Relaxed surfaces of Th3Sn2N2 (C2/m)

Miller indices refer to the conventional cell with roughly a = 12.8 Å, b = 4.1 Å, c = 7.5 Å, beta = 117.6°. A slab's termination, or an adsorbate's site, needn't be the most stable one. Unless it was free, the lattice is the bulk crystal's, which may come from another functional.

A (001) slab (4 N, 4 Sn and 6 Th atoms), relaxed in r2SCAN+rVV10:
14
Lattice="4.1175 0 0 -2.0588 6.3758 0 0 0 26.9092" pbc="T T F"
Sn 2.059 0.667 7.773
Th 0 3.419 8.734
N 2.059 4.079 9.622
Th 0 0.016 10.121
N 0 2.308 10.729
Th 2.059 2.948 11.71
Sn 0 5.731 12.491
Sn 0 3.601 14.418
Th 0 0.008 15.199
N 2.059 0.647 16.18
Th 2.059 2.94 16.789
N 2.059 5.253 17.287
Th 0 5.912 18.175
Sn 0 2.288 19.136

A (40-1) slab (8 N, 8 Sn and 12 Th atoms), relaxed in r2SCAN+rVV10:
28
Lattice="4.1175 0 0 2.0588 13.1594 0 0 0 26.9739" pbc="T T F"
N 4.118 5.907 7.98
Sn 2.059 10.479 8.268
Th 2.059 4.966 8.514
Th 4.118 12.809 8.666
Th 4.118 7.882 9.036
Sn 4.118 2.144 9.193
N 2.059 6.961 9.717
N 4.118 12.5 10.85
Sn 4.118 4.081 11.315
Th 2.059 11.51 11.629
Th 2.059 1.431 11.987
Th 2.059 6.426 11.988
Sn 4.118 8.832 12.476
N 4.118 0.458 12.692
N 2.059 6.009 14.282
Sn 4.118 10.794 14.498
Th 4.118 0.041 14.986
Th 4.118 5.036 14.986
Th 2.059 8.117 15.345
Sn 2.059 2.387 15.659
N 4.118 7.127 16.124
N 2.059 12.666 17.257
Sn 2.059 4.323 17.781
Th 4.118 11.745 17.938
Th 4.118 6.818 18.308
Th 4.118 1.501 18.46
Sn 2.059 9.148 18.706
N 2.059 0.56 18.994

A (111) slab (8 N, 8 Sn and 12 Th atoms), relaxed in r2SCAN+rVV10:
28
Lattice="6.6999 0 0 -1.9893 8.2421 0 0 0 26.7564" pbc="T T F"
N 4.444 0.065 8.109
Sn 0.247 3.184 8.4
Th 6.611 0.052 8.603
Sn 4.812 5.079 8.748
Th 1.251 6.433 8.724
Th 3.418 1.844 9.007
N 2.075 0.058 9.602
N 1.285 5.936 10.949
Sn 5.55 0.831 11.519
Th 0.026 4.035 11.745
Th 3.474 5.852 11.744
Th 0.122 7.748 11.936
Sn 3.444 2.705 12.184
N -1.107 5.88 12.692
N 0.033 3.517 14.065
Sn 2.182 6.692 14.573
Th 5.504 1.649 14.821
Th 2.152 3.545 15.013
Th -1.1 5.362 15.011
Sn 2.064 0.324 15.237
N 4.341 3.461 15.807
N 5.54 1.097 17.154
Th 2.208 7.554 17.75
Th 4.374 2.964 18.032
Sn 0.814 4.318 18.008
Th 1.004 1.103 18.154
Sn -1.321 6.213 18.356
N 3.171 1.089 18.647

A (100) slab (6 N, 6 Sn and 9 Th atoms), relaxed in r2SCAN+rVV10 with the first 7 atoms held:
21
Lattice="4.1175 0 0 0 7.4118 0 0 0 30.8556" pbc="T T F"
Sn 2.059 2.382 13.466
Th 0 0 13.994
Sn 2.059 5.03 14.521
N 0 0.573 16.255
Th 0 2.926 16.33
Th 2.059 0.016 17.314
N 2.059 2.369 17.389
Sn 0 7.013 7.885
Th 2.059 4.548 8.375
Sn 0 2.194 9.045
N 2.059 5.018 10.519
Th 2.059 0.021 10.705
Th 0 4.467 11.615
N 0 6.807 11.755
Sn 0 5.36 19.147
Th 2.059 2.998 19.601
Sn 0 0.643 20.228
N 2.059 3.569 21.974
Th 2.059 5.944 21.978
Th 0 3.152 22.814
N 0 5.322 22.91
